Relaxed point defects in Cu3PSe4 (Pmn21)

Each is one defect in a periodic cell, named by the atoms that it adds and removes. Nearby atoms may have rearranged, and its site needn't be the most stable one. Unless it was free, the lattice is the bulk crystal's, which may come from another functional.

One interstitial H atom (Cu24HP8Se32, charge +1), loosely relaxed in r2SCAN:
65
Lattice="7.675 6.6675 -6.3771 7.675 -6.6675 -6.3771 -7.675 6.6675 -6.3771" pbc="T T T"
Se 7.621 5.738 -16.759
Cu 5.744 4.503 -15.888
Cu 9.443 4.485 -15.848
Se 7.678 1.194 -13.663
Se 11.506 0.947 -13.562
Se 3.853 0.958 -13.551
Se 5.67 4.434 -13.514
Se 9.627 4.435 -13.486
Se 1.96 4.454 -13.528
Se 3.837 7.626 -13.537
Se 1.962 11.107 -13.51
Cu 1.969 2.173 -12.78
P 3.824 5.528 -12.756
Cu 5.747 2.172 -12.711
Cu 9.619 2.161 -12.703
Cu 7.638 5.649 -12.748
Cu 1.94 8.843 -12.689
Se 3.723 -1.26 -10.494
Se 11.488 -1.179 -10.481
Se 3.845 5.499 -10.487
Se 7.659 -0.918 -10.357
Se 1.633 2.397 -10.433
Se -0.038 5.741 -10.363
Se 7.639 5.753 -10.356
Se -1.92 2.26 -10.336
Se 5.892 2.259 -10.34
Se 9.555 2.267 -10.324
Se -1.862 8.915 -10.321
Se 1.83 8.906 -10.313
H 2.716 1.493 -9.782
Cu 11.484 1.026 -9.56
P 7.733 1.178 -9.557
Cu 3.841 7.714 -9.595
P -0.015 7.831 -9.552
Cu 5.722 -2.051 -9.495
Cu 9.543 -2.149 -9.532
P -0.157 1.12 -9.522
Cu -1.935 4.526 -9.515
Cu 5.763 4.508 -9.508
Cu 9.53 4.534 -9.509
Cu 1.899 4.613 -9.496
Cu 4.425 0.654 -9.404
Se 7.666 -5.458 -7.313
Se -0.025 1.196 -7.272
Se 7.689 1.203 -7.284
Se 5.668 -2.228 -7.124
Se 3.854 0.947 -7.14
Se -2.003 4.438 -7.14
Se 5.675 4.434 -7.137
Se 1.965 4.455 -7.134
P 3.813 -1.164 -6.353
Cu 7.65 -1.013 -6.387
Cu 1.935 2.187 -6.358
P -3.855 5.521 -6.399
P 3.828 5.527 -6.374
Cu -0.034 5.652 -6.377
Cu 7.649 5.666 -6.414
Cu 5.723 -4.5 -6.347
Cu -1.953 2.186 -6.288
Cu 5.754 2.182 -6.315
Se 3.802 -1.173 -4.092
Se 1.841 2.254 -3.967
Se -1.865 2.304 -3.923
Cu 3.825 1.049 -3.211
P -0.016 1.187 -3.2

One interstitial H atom (Cu24HP8Se32, charge -1), loosely relaxed in r2SCAN:
65
Lattice="7.675 6.6675 -6.3771 7.675 -6.6675 -6.3771 -7.675 6.6675 -6.3771" pbc="T T T"
Se 7.676 5.726 -16.771
Cu 3.87 7.6 -15.954
Cu 5.822 4.467 -15.943
Cu 9.559 4.563 -15.868
Se 7.7 1.15 -13.656
Se 11.514 0.909 -13.577
Se 5.713 4.44 -13.574
Se 3.852 7.609 -13.566
Se 2.014 4.403 -13.519
Se 9.664 4.408 -13.508
Se 1.985 11.059 -13.541
Cu 5.722 2.122 -12.883
P 3.857 5.526 -12.765
Cu 0.034 5.617 -12.753
Cu 7.675 5.634 -12.767
Cu 1.956 2.132 -12.713
Cu 9.641 2.139 -12.689
Cu 1.966 8.819 -12.692
H 3.96 3.001 -11.161
Se 5.242 2.41 -10.56
Se 3.871 -1.308 -10.504
Se 11.544 -1.261 -10.507
Se 3.768 5.647 -10.504
Se 0.008 5.69 -10.355
Se 7.65 5.667 -10.366
Se -1.844 8.867 -10.363
Se 7.755 -0.946 -10.342
Se -1.908 2.215 -10.335
Se 1.804 2.175 -10.325
Se 9.653 2.181 -10.311
Se 1.814 8.952 -10.324
P -0.064 1.151 -9.583
P 7.694 1.222 -9.605
Cu 5.684 4.564 -9.564
P 0.005 7.797 -9.563
Cu 3.833 7.826 -9.599
Cu 9.601 -2.194 -9.516
Cu 5.877 -2.137 -9.518
Cu 3.716 0.828 -9.525
Cu -1.91 4.492 -9.528
Cu 1.931 4.461 -9.547
Cu 9.558 4.452 -9.547
Se 7.677 -5.495 -7.307
Se 7.755 1.135 -7.304
Se 0.001 1.178 -7.306
Se 3.876 0.904 -7.175
Se -1.971 4.415 -7.154
Se 2.001 4.396 -7.165
Se 5.708 4.392 -7.19
Se -3.876 7.551 -7.245
Se 5.71 -2.26 -7.143
P 3.852 -1.189 -6.377
Cu 1.972 2.123 -6.361
Cu 5.815 2.127 -6.381
P -3.836 5.478 -6.405
P 3.857 5.474 -6.402
Cu 7.677 5.617 -6.421
Cu 5.72 -4.532 -6.343
Cu -1.93 2.159 -6.334
Cu 0.024 5.611 -6.35
Se 3.828 -1.206 -4.113
Se 1.842 2.205 -3.98
Se -1.817 2.254 -3.959
Cu 3.826 1.021 -3.264
P 0.002 1.114 -3.205
